Relaxed structures from a DFT study of an As dangling bond (backed by one Al, one Ga and one In) near the interface of Al2O3 on As-terminated In0.5Ga0.5As(001)

They can include metastable forms and reference structures, such as a clean host or a free molecule. Learned potentials proposed many of the starting structures, and made any amorphous part.

A reaction's end (Al58As56Ga24H5In24O81, net moment 1 μB), relaxed in r2SCAN:
248
Lattice="11.849 0 0 0 11.7451 0 -0.5169 -0.4714 31.2563" pbc="T T T"
As 0.938 0.748 0.222
As 7.943 2.078 0.233
As 4.138 4.714 0.202
As 8.123 7.745 0.255
As 10.657 4.848 0.401
H 5.247 5.738 0.391
As 0.679 6.514 0.495
As 3.471 9.362 0.632
As 9.605 9.709 0.637
In 11.81 2.767 1.562
In 5.795 8.728 1.553
Ga 2.655 11.478 1.604
Ga 8.525 0.015 1.743
In 5.726 2.95 1.686
Ga 2.629 5.723 1.903
Ga 9.013 5.95 1.862
In 11.697 8.622 1.887
As 4.111 1.314 3.017
As 10.088 1.398 3.107
As 7.393 4.427 3.115
As 4.19 7.2 3.183
As 7.254 10.185 3.207
As 1.422 4.125 3.3
As 1.401 10.143 3.309
As 10.142 7.298 3.52
In 5.662 -0.07 4.647
Ga 8.696 2.841 4.58
Ga 2.852 2.735 4.68
In 5.72 5.73 4.696
Ga 2.815 8.646 4.681
In 11.591 11.634 4.669
In 11.729 5.656 4.783
Ga 8.652 8.767 4.767
As 1.425 1.307 6.131
As 7.329 1.375 6.087
As 4.133 10.161 6.149
As 4.173 4.215 6.168
As 10.03 4.239 6.163
As 1.467 7.19 6.18
As 7.287 7.244 6.166
As 10.034 10.202 6.202
Ga 8.672 -0.07 7.617
In 11.681 2.79 7.608
Ga 2.805 5.702 7.622
Ga 8.678 5.767 7.598
In 11.664 8.674 7.599
Ga 2.762 11.595 7.625
In 5.767 2.784 7.651
In 5.719 8.713 7.661
As 4.143 1.313 9.099
As 10.063 1.354 9.086
As 1.418 4.265 9.092
As 7.33 4.312 9.094
As 4.136 7.185 9.092
As 10.052 7.218 9.073
As 1.391 10.143 9.09
As 7.336 10.195 9.103
Ga 8.721 2.856 10.526
In 11.633 5.728 10.54
Ga 2.729 8.625 10.528
In 5.748 -0.113 10.612
In 11.662 -0.11 10.563
Ga 2.785 2.789 10.558
In 5.722 5.747 10.601
Ga 8.709 8.716 10.552
As 1.39 1.37 12.041
As 7.37 1.433 12.013
As 1.349 7.184 12.026
As 7.357 7.231 12.023
As 4.12 10.074 11.952
As 10.091 10.171 12.048
As 4.125 4.25 12.062
As 10.079 4.255 12.053
Ga 2.768 -0.201 13.379
Ga 8.772 -0.002 13.454
Ga 2.666 5.669 13.495
Ga 8.71 5.746 13.475
In 5.695 8.645 13.479
In -0.203 8.668 13.545
In -0.158 2.852 13.592
In 5.799 2.858 13.561
As 7.253 10.347 14.749
As 4.12 1.271 14.789
As 4.069 7.106 14.876
As 1.47 10.121 14.936
As 10.005 7.2 15.015
As 10.134 1.385 15.107
As 7.343 4.426 15.065
As 1.341 4.323 15.165
Ga 8.401 8.748 16.136
In 5.604 -0.147 16.392
Ga 2.769 2.599 16.369
Ga 2.896 8.66 16.394
In 0.035 -0.073 16.529
Ga 8.748 2.978 16.487
In 5.5 5.691 16.553
In -0.144 6.016 16.698
As 6.508 7.948 17.543
As 10.054 9.96 17.481
As 4.574 3.497 17.728
H 8.455 0.348 17.75
As 2.184 0.633 17.796
As 7.351 1.398 17.754
As 4.7 9.647 17.888
As 1.686 7.325 18.09
As 10.027 4.547 18.226
H 10.644 8.953 18.444
H 0.849 8.481 18.603
Al 3.017 3.929 19.423
O 1.395 4.564 19.74
Al -0.177 3.703 19.848
O 6.91 5.9 19.826
O 9.694 11.389 19.794
Al 6.95 7.826 19.923
O -0.003 1.921 19.956
Al 8.668 5.699 19.968
Al 1.591 1.057 20.097
Al 7.463 1.747 20.184
O 6.968 9.588 20.2
O 4.523 0.348 20.313
O 8.825 7.485 20.381
Al 10.425 1.003 20.516
O 9.151 2.285 20.514
O 3.831 5.165 20.503
Al 8.342 10.645 20.547
Al 5.619 10.79 20.568
O 2.767 2.485 20.657
O 6.096 2.793 20.7
Al 4.508 1.95 20.79
O 7.136 0.155 20.905
Al 5.478 5.74 20.851
Al 2.109 5.905 20.885
O 5.473 7.505 21.08
O 1.157 -0.124 21.29
O 2.651 7.532 21.426
O 0.369 6.414 21.541
O 11.15 3.846 21.579
O 8.753 4.945 21.596
Al 9.866 8.228 21.681
O -0.297 8.901 21.838
O 9.123 9.842 21.917
Al 9.349 3.305 22.003
Al 4.162 8.309 22.007
O 4.748 10.028 21.996
O 10.522 0.722 22.293
O 2.005 4.809 22.414
O 6.248 5.129 22.387
Al 1.098 7.848 22.377
Al 0.659 10.403 22.382
O 4.423 2.671 22.503
Al 6.19 3.334 22.455
O 7.8 2.54 22.623
Al 0.215 5.003 22.576
Al 2.72 3.251 22.707
Al 7.931 5.886 22.913
O 9.291 7.149 22.992
O 1.934 9.4 23.045
Al 9.746 10.828 23.245
Al 11.433 1.858 23.321
O 1.25 2.468 23.282
Al 4.802 10.975 23.558
O 5.898 0.749 23.727
O 10.098 2.982 23.668
O 4.12 7.721 23.717
O 11.42 10.71 23.837
O 8.476 0.013 24.009
Al 7.482 1.477 24.005
O 3.541 0.517 24.097
O 1.244 7.28 24.074
O 7.099 7.049 24.227
O 6.134 3.152 24.304
O -0.388 5.159 24.274
Al 4.639 1.948 24.413
O 8.325 4.846 24.374
O 6.14 10.006 24.359
O 9.062 9.427 24.549
O 3.23 3.319 24.596
Al 8.812 7.703 24.629
Al 2.591 8.559 24.553
Al 5.405 7.182 24.783
O 3.774 9.971 24.839
Al 9.977 4.29 24.878
O 0.005 1.4 24.988
Al 7.716 10.441 24.96
Al 6.696 4.625 25.105
Al 1.546 2.41 25.183
O 5.134 5.476 25.265
Al 0.837 6.05 25.301
Al -0.11 -0.279 25.398
Al 3.03 -0.29 25.656
O 7.903 1.659 25.8
Al 3.621 4.616 25.8
O 2.5 5.904 25.928
O 1.372 10.748 25.943
O 9.578 6.945 25.958
Al 5.318 9.849 25.979
O 4.945 1.976 26.243
O 0.988 3.707 26.214
O 2.47 1.316 26.259
O 5.337 8.09 26.311
O 2.244 8.436 26.311
O 9.874 3.453 26.433
O 10.335 0.046 26.474
Al 9.53 1.665 26.593
O 7.106 10.257 26.593
Al 6.56 2.324 26.754
O 6.835 4.086 26.751
O 0.314 6.69 26.882
O 4.42 11.116 26.869
Al 10.612 7.531 27.226
O 11.155 9.238 27.249
Al 1.15 9.551 27.334
O 3.517 3.853 27.442
Al 3.506 2.034 27.522
Al 2.156 6.977 27.459
Al 1.11 3.658 27.958
Al 5.217 7.616 28.044
Al 10.629 10.81 27.977
O 3.845 6.523 28.242
Al 9.701 3.708 28.285
Al 6.766 4.841 28.345
Al 7.689 10.016 28.256
O 9.38 1.934 28.362
O 6.899 2.013 28.419
O 6.599 6.576 28.42
O 8.405 8.464 28.372
O 0.465 11.118 28.375
O 1.85 2.126 28.596
Al 4.753 11.215 28.636
O 11.361 4.1 28.672
O 1.691 5.288 28.692
O 1.78 8.436 28.652
O 9.052 11.114 28.704
O 8.476 4.91 28.754
O 10.358 6.755 28.824
O 4.708 9.155 28.775
O 4.454 1.336 28.89
Al 3.624 4.888 28.968
O 6.547 11.169 29.012
Al 8.453 6.857 29.087
Al 8.004 0.804 29.2
O 5.43 4.093 29.209
O 2.976 11.033 29.172
Al 1.553 0.456 29.338
Al -0.076 5.725 29.348
Al 3.063 9.27 29.577
Al 5.671 2.349 29.693
H 9.516 9.439 30.465

A reaction's end (Al58As56Ga24H5In24O81, net moment 1 μB), relaxed in r2SCAN:
248
Lattice="11.849 0 0 0 11.7451 0 -0.5169 -0.4714 31.2563" pbc="T T T"
As 0.928 0.73 0.228
As 7.946 2.065 0.24
As 4.137 4.708 0.211
As 8.122 7.741 0.262
As 10.657 4.84 0.41
H 5.247 5.732 0.399
As 0.679 6.507 0.507
As 3.472 9.35 0.637
As 9.608 9.7 0.641
In 11.811 2.756 1.567
In 5.798 8.722 1.559
Ga 2.654 11.466 1.605
Ga 8.53 0.004 1.75
In 5.728 2.94 1.689
Ga 2.631 5.716 1.912
Ga 9.012 5.941 1.866
In 11.698 8.615 1.893
As 4.114 1.302 3.013
As 10.093 1.386 3.112
As 7.397 4.417 3.114
As 4.196 7.192 3.188
As 7.262 10.173 3.213
As 1.427 4.112 3.302
As 1.406 10.134 3.31
As 10.145 7.286 3.519
Ga 8.701 2.833 4.579
In 5.668 11.668 4.644
Ga 2.861 2.722 4.678
In 5.729 5.72 4.697
Ga 2.821 8.641 4.681
In 11.6 11.623 4.673
In 11.732 5.645 4.78
Ga 8.664 8.753 4.772
As 1.438 1.294 6.13
As 7.334 1.367 6.082
As 4.142 10.154 6.146
As 4.185 4.201 6.164
As 10.036 4.229 6.161
As 1.47 7.185 6.169
As 7.301 7.229 6.167
As 10.053 10.181 6.205
Ga 8.685 -0.083 7.598
In 11.692 2.778 7.599
Ga 2.813 5.699 7.599
Ga 8.689 5.752 7.604
In 5.735 8.706 7.649
In 11.683 8.658 7.618
Ga 2.777 11.587 7.628
In 5.779 2.774 7.655
As 4.155 1.304 9.105
As 10.078 1.329 9.064
As 1.429 4.267 9.065
As 7.348 4.293 9.101
As 4.15 7.174 9.063
As 10.061 7.202 9.085
As 1.426 10.126 9.101
As 7.351 10.191 9.083
In 11.671 -0.132 10.547
Ga 2.788 2.804 10.535
Ga 8.743 2.816 10.515
In 11.647 5.7 10.541
Ga 2.789 8.615 10.534
Ga 8.714 8.719 10.545
In 5.773 -0.127 10.606
In 5.723 5.743 10.579
As 1.387 1.387 11.999
As 7.389 1.408 12.019
As 4.141 4.243 12.049
As 10.102 4.198 12.038
As 1.387 7.168 11.995
As 7.325 7.249 11.995
As 4.193 10.052 11.979
As 10.099 10.163 12.041
Ga 2.802 -0.159 13.289
Ga 8.688 5.724 13.359
Ga 8.782 -0.021 13.478
In 5.813 2.85 13.549
Ga 2.693 5.671 13.475
In -0.155 8.657 13.501
In -0.174 2.776 13.632
In 5.773 8.665 13.591
As 4.173 1.223 14.762
As 10.02 7.112 14.845
As 1.451 10.253 14.817
As 4.027 7.132 14.914
As 7.456 10.269 14.896
As 7.378 4.43 15.002
As 1.419 4.239 15.135
As 10.111 1.32 15.187
Ga 8.841 8.741 16.282
Ga 2.889 8.875 16.275
In 5.709 -0.151 16.381
Ga 2.814 2.495 16.374
Ga 8.676 2.927 16.502
In 5.603 5.756 16.492
In 11.561 5.773 16.488
In -0.073 -0.247 16.626
As 0.803 7.962 17.497
As 6.625 7.977 17.515
As 6.913 1.83 17.741
As 4.575 3.586 17.689
As 2.142 0.581 17.777
As 10.681 9.426 17.919
As 4.72 9.629 17.855
H 8.113 11.047 18.049
H 7.773 10.376 18.054
As 9.996 4.522 18.243
H 1.128 7.668 18.948
Al 3.02 3.937 19.436
O 9.608 -0.191 19.689
O 1.417 4.664 19.753
O 6.882 5.887 19.828
O -0.005 1.978 19.945
Al -0.161 3.764 19.858
Al 6.918 7.833 19.922
Al 8.642 5.711 19.974
Al 1.572 1.067 20.065
Al 7.422 1.788 20.118
O 6.936 9.589 20.243
O 4.479 0.332 20.363
O 8.775 7.486 20.395
Al 8.332 10.688 20.438
Al 10.38 1.095 20.471
O 9.094 2.364 20.501
O 2.759 2.49 20.602
O 3.823 5.151 20.558
Al 5.616 10.807 20.607
O 6.044 2.792 20.749
O 7.113 0.186 20.836
Al 4.468 1.929 20.85
Al 5.476 5.733 20.875
Al 2.132 5.841 21.034
O 5.446 7.499 21.085
O 1.142 -0.101 21.276
O 2.634 7.518 21.403
O 11.144 3.864 21.589
O 8.742 4.969 21.609
O 0.381 6.396 21.587
Al 9.84 8.268 21.646
O -0.304 8.902 21.831
O 9.144 9.911 21.824
Al 9.321 3.327 22.014
Al 4.145 8.311 22.009
O 4.735 10.024 22.018
O 10.482 0.781 22.255
O 6.234 5.133 22.415
Al 1.079 7.86 22.377
Al 0.657 10.412 22.354
O 4.375 2.665 22.544
Al 6.168 3.336 22.481
O 1.979 4.785 22.512
Al 0.171 5.004 22.625
O 7.788 2.571 22.66
Al 2.705 3.245 22.831
Al 7.921 5.91 22.921
O 9.283 7.18 22.977
O 1.933 9.405 23.025
Al 9.732 10.892 23.168
Al 11.404 1.862 23.333
O 1.236 2.434 23.331
Al 4.788 10.977 23.571
O 5.884 0.758 23.725
O 10.095 3.017 23.677
O 4.098 7.715 23.717
O 11.402 10.755 23.787
O 8.469 0.035 23.994
Al 7.467 1.488 24.015
O 3.531 0.514 24.125
O 1.228 7.309 24.081
O 7.088 7.077 24.219
O 6.103 3.156 24.327
O 11.439 5.181 24.317
Al 4.63 1.938 24.447
O 8.305 4.868 24.391
O 6.136 10.024 24.368
O 9.061 9.45 24.499
Al 8.812 7.731 24.613
Al 2.579 8.572 24.556
O 3.212 3.308 24.653
Al 5.395 7.19 24.782
O 3.767 9.966 24.847
Al 9.951 4.307 24.904
Al 7.725 10.455 24.949
O -0.059 1.399 25.017
Al 6.677 4.629 25.118
Al 1.499 2.379 25.239
O 5.115 5.487 25.278
Al 0.809 6.1 25.315
Al -0.149 -0.297 25.384
Al 3.015 -0.305 25.673
O 7.892 1.659 25.808
Al 3.605 4.625 25.831
O 2.463 5.894 25.941
O 9.571 6.973 25.949
O 1.343 10.731 25.92
Al 5.327 9.851 25.987
O 2.449 1.29 26.294
O 4.936 1.96 26.269
O 0.956 3.67 26.262
O 5.333 8.093 26.315
O 2.236 8.432 26.318
O 9.85 3.457 26.448
O 10.305 0.022 26.475
Al 9.529 1.661 26.592
O 7.123 10.254 26.588
Al 6.553 2.321 26.77
O 6.815 4.085 26.762
O 0.292 6.71 26.902
O 4.414 11.104 26.879
Al 10.579 7.544 27.246
O 11.143 9.242 27.264
Al 1.136 9.548 27.336
Al 3.495 2.028 27.546
O 3.511 3.85 27.462
Al 2.138 6.975 27.477
Al 1.094 3.649 27.996
Al 5.205 7.612 28.047
Al 10.625 10.816 27.988
O 3.833 6.517 28.243
Al 9.688 3.698 28.301
Al 7.696 10.007 28.253
O 9.381 1.92 28.365
O 6.899 2.012 28.434
Al 6.755 4.839 28.357
O 6.588 6.575 28.429
O 8.412 8.452 28.362
O 0.466 11.124 28.368
O 1.852 2.125 28.629
Al 4.751 11.207 28.646
O 11.344 4.094 28.698
O 1.676 5.288 28.707
O 1.77 8.438 28.659
O 9.052 11.103 28.725
O 8.463 4.903 28.767
O 10.341 6.748 28.838
O 4.7 9.149 28.783
O 4.454 1.327 28.905
Al 3.615 4.886 28.985
O 6.547 11.158 29.007
Al 8.441 6.851 29.101
Al 8.002 0.794 29.207
O 5.424 4.088 29.224
O 2.973 11.029 29.182
Al 1.55 0.449 29.352
Al -0.093 5.722 29.365
Al 3.056 9.267 29.584
Al 5.669 2.344 29.708
H 9.522 9.427 30.469

A reaction's end (Al58As56Ga24H5In24O81, net moment 1 μB), relaxed in r2SCAN:
248
Lattice="11.849 0 0 0 11.7451 0 -0.5169 -0.4714 31.2563" pbc="T T T"
As 0.926 0.746 0.219
As 7.937 2.078 0.24
As 4.13 4.712 0.203
As 8.109 7.743 0.255
As 10.64 4.838 0.4
H 5.238 5.735 0.4
As 0.662 6.506 0.495
As 3.461 9.361 0.635
As 9.591 9.704 0.642
In 11.794 2.76 1.565
In 5.782 8.723 1.56
Ga 2.64 11.475 1.605
Ga 8.513 0.009 1.749
In 5.711 2.945 1.689
Ga 2.614 5.717 1.902
Ga 8.996 5.944 1.86
In 11.682 8.613 1.888
As 4.094 1.31 3.017
As 10.074 1.391 3.112
As 7.377 4.423 3.115
As 4.174 7.194 3.184
As 7.24 10.18 3.211
As 1.407 4.12 3.299
As 1.384 10.139 3.306
As 10.123 7.29 3.518
Ga 8.679 2.836 4.58
In 5.643 11.669 4.646
Ga 2.836 2.73 4.681
In 5.703 5.722 4.697
Ga 2.796 8.643 4.678
In 11.575 11.624 4.674
In 11.708 5.647 4.78
Ga 8.636 8.758 4.771
As 1.407 1.302 6.132
As 7.309 1.369 6.083
As 4.111 10.157 6.147
As 4.155 4.209 6.171
As 10.009 4.234 6.163
As 1.443 7.189 6.171
As 7.269 7.236 6.168
As 10.019 10.189 6.207
Ga 8.652 -0.076 7.61
In 11.66 2.782 7.606
Ga 2.78 5.705 7.61
Ga 8.656 5.757 7.603
In 11.644 8.657 7.612
Ga 2.743 11.591 7.627
In 5.75 2.776 7.653
In 5.698 8.709 7.656
As 4.127 1.306 9.103
As 10.038 1.347 9.08
As 1.392 4.272 9.078
As 7.311 4.3 9.101
As 4.107 7.185 9.08
As 10.029 7.199 9.087
As 1.371 10.139 9.092
As 7.316 10.19 9.094
Ga 2.76 2.802 10.535
Ga 8.704 2.841 10.536
Ga 2.718 8.629 10.529
Ga 8.678 8.708 10.55
In 5.74 -0.12 10.614
In 11.625 -0.124 10.556
In 5.684 5.743 10.583
In 11.602 5.698 10.559
As 1.354 1.39 12
As 7.36 1.419 12.029
As 1.319 7.187 12.012
As 7.308 7.223 12.004
As 4.12 10.07 11.959
As 10.05 10.166 12.046
As 4.1 4.245 12.053
As 10.06 4.212 12.085
Ga 2.758 -0.145 13.31
Ga 8.667 5.741 13.443
Ga 8.745 -0.022 13.492
Ga 2.631 5.673 13.463
In 5.697 8.646 13.51
In 11.615 8.666 13.533
In -0.196 2.769 13.641
In 5.784 2.86 13.556
As 4.088 1.295 14.775
As 1.434 10.218 14.835
As 7.248 10.334 14.812
As 4.032 7.085 14.871
As 9.899 7.226 14.949
As 1.331 4.3 15.143
As 7.329 4.414 15.067
As 10.143 1.268 15.203
Ga 2.911 8.809 16.218
Ga 8.435 8.795 16.256
In 5.531 -0.156 16.383
Ga 2.762 2.613 16.388
Ga 8.706 2.903 16.471
In 11.494 5.871 16.521
In 5.494 5.701 16.56
In 0.028 11.482 16.692
H 9.529 9.304 17.359
As 6.442 7.96 17.535
As 1.02 7.892 17.589
H 8.372 0.291 17.733
As 4.565 3.527 17.746
As 2.198 0.681 17.796
As 7.293 1.358 17.762
As 4.606 9.627 17.865
As 9.988 4.513 18.244
As 11.293 9.536 18.45
H 1.582 7.349 18.89
Al 3.011 3.959 19.434
O 9.632 -0.26 19.707
O 1.408 4.662 19.748
O 6.883 5.909 19.818
Al -0.164 3.749 19.852
Al 6.918 7.853 19.905
O -0.001 1.96 19.957
Al 8.639 5.718 19.965
Al 1.583 1.071 20.09
Al 7.46 1.758 20.183
O 6.945 9.629 20.167
O 4.537 0.368 20.325
O 8.779 7.5 20.377
Al 10.404 1.046 20.482
O 9.136 2.33 20.507
Al 8.345 10.675 20.494
O 3.824 5.175 20.551
Al 5.643 10.837 20.632
O 2.752 2.516 20.67
O 6.098 2.812 20.703
Al 4.503 1.977 20.775
O 7.149 0.177 20.945
Al 5.477 5.759 20.869
Al 2.131 5.856 21.029
O 5.46 7.527 21.086
O 1.169 -0.097 21.304
O 2.643 7.528 21.417
O 11.148 3.874 21.578
O 8.745 4.964 21.593
O 0.388 6.406 21.59
Al 9.862 8.254 21.64
O -0.298 8.905 21.884
O 9.139 9.88 21.861
Al 9.344 3.327 22.002
Al 4.15 8.329 22.013
O 4.75 10.045 22.015
O 10.504 0.742 22.261
O 6.245 5.143 22.398
Al 1.09 7.86 22.399
Al 0.672 10.415 22.379
O 4.424 2.669 22.505
Al 6.188 3.345 22.459
O 1.988 4.775 22.49
O 7.801 2.56 22.633
Al 0.187 5 22.616
Al 2.715 3.209 22.728
Al 7.932 5.908 22.912
O 9.293 7.172 22.968
O 1.95 9.404 23.041
Al 9.747 10.853 23.208
Al 11.418 1.841 23.329
O 1.245 2.428 23.301
Al 4.804 10.985 23.578
O 5.901 0.755 23.739
O 10.106 2.999 23.663
O 4.118 7.726 23.718
O 11.423 10.755 23.82
O 8.485 0.031 24.002
Al 7.484 1.488 24.006
O 3.544 0.522 24.111
O 1.25 7.293 24.093
O 7.104 7.071 24.219
O 6.129 3.16 24.308
O -0.4 5.173 24.305
Al 4.643 1.952 24.426
O 8.323 4.862 24.376
O 6.148 10.016 24.367
O 9.071 9.448 24.512
O 3.228 3.309 24.608
Al 8.825 7.725 24.608
Al 2.597 8.568 24.565
Al 5.411 7.192 24.782
O 3.78 9.975 24.849
Al 9.967 4.293 24.889
O -0.031 1.415 25.018
Al 7.73 10.457 24.955
Al 6.694 4.632 25.107
Al 1.532 2.404 25.202
O 5.133 5.486 25.264
Al 0.835 6.063 25.319
Al -0.122 -0.275 25.403
Al 3.03 -0.289 25.667
O 7.906 1.666 25.802
Al 3.619 4.62 25.802
O 2.499 5.908 25.938
O 9.583 6.975 25.947
O 1.366 10.747 25.935
Al 5.333 9.856 25.988
O 0.989 3.71 26.226
O 2.463 1.313 26.274
O 4.948 1.978 26.253
O 5.344 8.097 26.314
O 2.251 8.443 26.323
O 9.869 3.458 26.44
O 10.323 0.035 26.481
Al 9.537 1.666 26.595
O 7.125 10.264 26.592
Al 6.564 2.327 26.76
O 6.832 4.091 26.752
O 0.313 6.701 26.898
O 4.426 11.12 26.875
Al 10.605 7.543 27.231
O 11.157 9.245 27.26
Al 1.15 9.557 27.34
O 3.52 3.858 27.446
Al 3.507 2.039 27.53
Al 2.159 6.983 27.473
Al 1.112 3.665 27.969
Al 5.219 7.621 28.048
Al 10.631 10.816 27.99
O 3.847 6.529 28.249
Al 9.701 3.709 28.295
Al 6.766 4.845 28.347
Al 7.697 10.021 28.259
O 9.386 1.933 28.366
O 6.904 2.021 28.426
O 6.6 6.58 28.42
O 8.407 8.466 28.372
O 0.471 11.128 28.371
O 1.855 2.135 28.606
Al 4.756 11.22 28.643
O 11.361 4.107 28.676
O 1.693 5.295 28.697
O 1.779 8.443 28.661
O 9.057 11.115 28.722
O 8.474 4.913 28.757
O 10.351 6.759 28.826
O 4.709 9.16 28.78
O 4.458 1.34 28.896
Al 3.627 4.892 28.974
O 6.551 11.173 29.01
Al 8.449 6.86 29.092
Al 8.008 0.808 29.207
O 5.431 4.098 29.215
O 2.979 11.04 29.177
Al 1.555 0.463 29.344
Al -0.077 5.735 29.345
Al 3.064 9.277 29.584
Al 5.674 2.354 29.7
H 9.502 9.438 30.471

A reaction's end (Al58As56Ga24H5In24O81, net moment 1 μB), relaxed in HSE06:
248
Lattice="11.849 0 0 0 11.7451 0 -0.5169 -0.4714 31.2563" pbc="T T T"
As 0.932 0.739 0.222
As 7.956 2.079 0.232
As 4.158 4.724 0.201
As 8.125 7.752 0.268
As 10.663 4.842 0.397
H 5.261 5.754 0.389
As 0.671 6.508 0.493
As 3.467 9.344 0.635
As 9.605 9.7 0.644
In 5.799 8.734 1.55
In 11.817 2.764 1.558
Ga 2.664 11.476 1.594
Ga 8.532 0.012 1.743
In 5.729 2.948 1.675
Ga 2.636 5.729 1.892
Ga 9.017 5.942 1.856
In 11.703 8.62 1.877
As 4.124 1.311 3.004
As 10.101 1.394 3.101
As 7.396 4.419 3.101
As 4.204 7.202 3.172
As 7.261 10.181 3.202
As 1.427 4.127 3.287
As 1.406 10.141 3.293
As 10.155 7.292 3.505
In 5.672 -0.069 4.636
Ga 8.706 2.84 4.571
Ga 2.862 2.733 4.667
In 5.733 5.729 4.682
Ga 2.824 8.649 4.668
In 11.605 11.629 4.659
In 11.737 5.655 4.77
Ga 8.668 8.759 4.76
As 1.435 1.302 6.119
As 7.334 1.375 6.075
As 4.148 10.162 6.136
As 4.192 4.212 6.152
As 10.045 4.238 6.152
As 1.469 7.194 6.161
As 7.301 7.235 6.155
As 10.062 10.189 6.193
Ga 8.689 -0.075 7.591
In 5.781 2.786 7.645
In 11.695 2.787 7.59
Ga 2.817 5.709 7.592
Ga 8.695 5.761 7.597
In 5.739 8.714 7.637
In 11.687 8.669 7.61
Ga 2.78 11.598 7.62
As 4.164 1.316 9.097
As 10.086 1.339 9.058
As 1.427 4.276 9.058
As 7.347 4.302 9.094
As 4.158 7.185 9.057
As 10.07 7.213 9.079
As 1.425 10.136 9.095
As 7.351 10.197 9.075
In -0.174 -0.122 10.543
Ga 2.792 2.815 10.531
Ga 8.745 2.825 10.511
In 11.653 5.712 10.535
Ga 2.793 8.627 10.53
Ga 8.718 8.728 10.541
In 5.778 -0.118 10.596
In 5.726 5.753 10.572
As 1.387 1.398 11.995
As 7.388 1.415 12.015
As 10.109 4.211 12.033
As 4.151 4.254 12.047
As 1.389 7.178 11.994
As 7.323 7.258 11.992
As 4.203 10.065 11.975
As 10.107 10.173 12.039
Ga 2.81 -0.145 13.286
Ga 8.689 5.733 13.357
Ga 8.786 -0.012 13.477
In 5.816 2.858 13.545
Ga 2.7 5.682 13.475
In -0.151 8.667 13.499
In -0.169 2.792 13.625
In 5.776 8.675 13.587
As 4.179 1.238 14.767
As 10.026 7.124 14.844
As 1.458 10.261 14.814
As 4.038 7.146 14.918
As 7.449 10.277 14.895
As 7.377 4.435 15.003
As 1.416 4.253 15.135
As 10.123 1.333 15.179
Ga 8.844 8.757 16.274
Ga 2.894 8.888 16.279
In 5.71 -0.141 16.379
Ga 2.814 2.512 16.378
Ga 8.686 2.936 16.502
In 5.606 5.763 16.492
In 11.563 5.789 16.488
In -0.057 -0.229 16.61
As 0.792 7.984 17.484
As 6.622 7.989 17.512
As 6.908 1.842 17.737
As 4.591 3.585 17.694
As 2.157 0.583 17.776
As 10.686 9.453 17.896
As 4.737 9.637 17.851
H 7.764 10.379 18.053
H 8.123 11.043 18.051
As 10.009 4.526 18.243
H 1.113 7.691 18.935
Al 3.031 3.934 19.447
O 9.603 -0.18 19.689
O 1.43 4.659 19.759
O 6.891 5.898 19.832
O 0.001 1.975 19.948
Al -0.15 3.761 19.863
Al 6.922 7.837 19.921
Al 8.649 5.72 19.977
Al 1.573 1.058 20.069
Al 7.431 1.785 20.114
O 6.94 9.592 20.246
O 4.481 0.329 20.365
O 8.783 7.492 20.393
Al 8.332 10.693 20.435
Al 10.383 1.098 20.474
O 9.099 2.368 20.5
O 2.769 2.49 20.627
O 3.835 5.152 20.561
Al 5.618 10.807 20.604
O 6.054 2.787 20.749
O 7.111 0.186 20.828
Al 4.483 1.924 20.851
Al 5.485 5.738 20.878
Al 2.143 5.837 21.041
O 5.451 7.5 21.087
O 1.13 -0.112 21.271
O 2.641 7.517 21.405
O 11.155 3.863 21.591
O 8.753 4.971 21.608
O 0.399 6.386 21.592
Al 9.831 8.274 21.652
O -0.308 8.888 21.837
O 9.151 9.922 21.82
Al 9.329 3.328 22.012
Al 4.149 8.313 22.01
O 4.738 10.026 22.018
O 10.485 0.785 22.255
O 6.247 5.129 22.412
Al 1.084 7.853 22.377
Al 0.646 10.403 22.351
O 4.394 2.659 22.545
Al 6.18 3.332 22.48
O 1.995 4.778 22.511
Al 0.191 4.993 22.628
O 7.798 2.568 22.66
Al 2.716 3.23 22.801
Al 7.928 5.902 22.922
O 9.262 7.188 22.974
O 1.926 9.401 23.021
Al 9.729 10.896 23.172
Al 11.416 1.865 23.321
O 1.245 2.438 23.316
Al 4.791 10.978 23.573
O 5.891 0.758 23.734
O 10.107 3.017 23.67
O 4.101 7.721 23.717
O 11.397 10.756 23.787
O 8.468 0.038 24
Al 7.47 1.494 24.019
O 3.542 0.514 24.122
O 1.236 7.304 24.078
O 7.084 7.05 24.238
O 6.118 3.157 24.327
O -0.399 5.179 24.318
Al 4.636 1.94 24.444
O 8.319 4.866 24.388
O 6.129 10.021 24.368
O 9.042 9.449 24.487
O 3.217 3.304 24.639
Al 8.802 7.731 24.613
Al 2.578 8.573 24.55
Al 5.387 7.185 24.785
O 3.764 9.968 24.844
Al 9.962 4.299 24.897
Al 7.715 10.457 24.942
O -0.033 1.4 24.996
Al 6.679 4.646 25.103
Al 1.518 2.382 25.222
O 5.106 5.482 25.267
Al 0.815 6.105 25.317
Al -0.138 -0.286 25.378
Al 3.021 -0.302 25.668
O 7.897 1.667 25.808
Al 3.596 4.62 25.822
O 2.466 5.899 25.942
O 9.578 6.998 25.946
O 1.348 10.739 25.919
Al 5.323 9.848 25.985
O 2.46 1.294 26.284
O 4.941 1.973 26.264
O 0.979 3.671 26.25
O 5.329 8.092 26.314
O 2.226 8.436 26.306
O 9.859 3.457 26.444
O 10.326 0.047 26.476
Al 9.526 1.67 26.598
O 7.119 10.249 26.581
O 6.819 4.105 26.75
Al 6.556 2.343 26.756
O 0.297 6.714 26.904
O 4.417 11.106 26.871
Al 10.586 7.555 27.242
O 11.147 9.253 27.263
Al 1.137 9.554 27.331
Al 3.5 2.033 27.537
O 3.51 3.853 27.456
Al 2.146 6.986 27.469
Al 1.11 3.654 27.982
Al 5.207 7.617 28.048
Al 10.635 10.829 27.982
O 3.834 6.525 28.243
Al 7.699 10.017 28.244
Al 9.694 3.709 28.299
Al 6.76 4.849 28.349
O 9.38 1.934 28.365
O 6.903 2.023 28.417
O 6.589 6.582 28.432
O 8.408 8.463 28.373
O 0.475 11.124 28.368
O 1.86 2.127 28.618
O 1.784 8.45 28.647
Al 4.757 11.215 28.635
O 11.355 4.1 28.679
O 1.684 5.287 28.704
O 9.056 11.116 28.706
O 8.466 4.913 28.757
O 10.342 6.755 28.828
O 4.709 9.155 28.78
O 4.461 1.334 28.895
Al 3.616 4.891 28.975
O 6.554 11.169 28.996
Al 8.443 6.862 29.099
Al 8 0.803 29.194
O 5.43 4.094 29.212
O 2.987 11.037 29.183
Al 1.56 0.454 29.346
Al -0.088 5.727 29.344
Al 3.066 9.276 29.579
Al 5.676 2.352 29.69
H 9.5 9.44 30.47
